Relaxed crystal structures

U3Co2Ni4 (P-1), relaxed in r2SCAN:
{"group": "P-1", "cell": {"a": 4.906, "b": 4.978, "c": 11.994, "alpha": 89.03, "beta": 89.75, "gamma": 60.92}, "sites": [["U", "2i", 0.1718, 0.6624, 0.2062], ["U", "2i", 0.1696, 0.6626, 0.4567], ["U", "2i", 0.4951, 0.0099, 0.8769], ["Co", "1a", 0, 0, 0], ["Co", "1e", 0.5, 0.5, 0], ["Co", "2i", 0.3286, 0.3367, 0.666], ["Ni", "1c", 0, 0.5, 0], ["Ni", "1f", 0.5, 0, 0.5], ["Ni", "2i", 0.1622, 0.6704, 0.833], ["Ni", "2i", 0.1722, 0.1623, 0.3331], ["Ni", "2i", 0.3274, 0.8376, 0.6657]]}

Y2CoNi5 (R3m), relaxed in r2SCAN:
{"group": "R3m", "cell": {"a": 4.93, "c": 48.587}, "sites": [["Y", "3a", 0, 0, 0], ["Y", "3a", 0, 0, 0.0693], ["Y", "3a", 0, 0, 0.1388], ["Y", "3a", 0, 0, 0.5002], ["Y", "3a", 0, 0, 0.5699], ["Y", "3a", 0, 0, 0.6388], ["Co", "3a", 0, 0, 0.2349], ["Co", "3a", 0, 0, 0.3193], ["Co", "3a", 0, 0, 0.8192], ["Ni", "3a", 0, 0, 0.4028], ["Ni", "3a", 0, 0, 0.7358], ["Ni", "3a", 0, 0, 0.9028], ["Ni", "9b", 0.1662, 0.8338, 0.362], ["Ni", "9b", 0.167, 0.833, 0.4432], ["Ni", "9b", 0.1652, 0.8348, 0.8622], ["Ni", "9b", 0.1665, 0.8335, 0.9432]]}
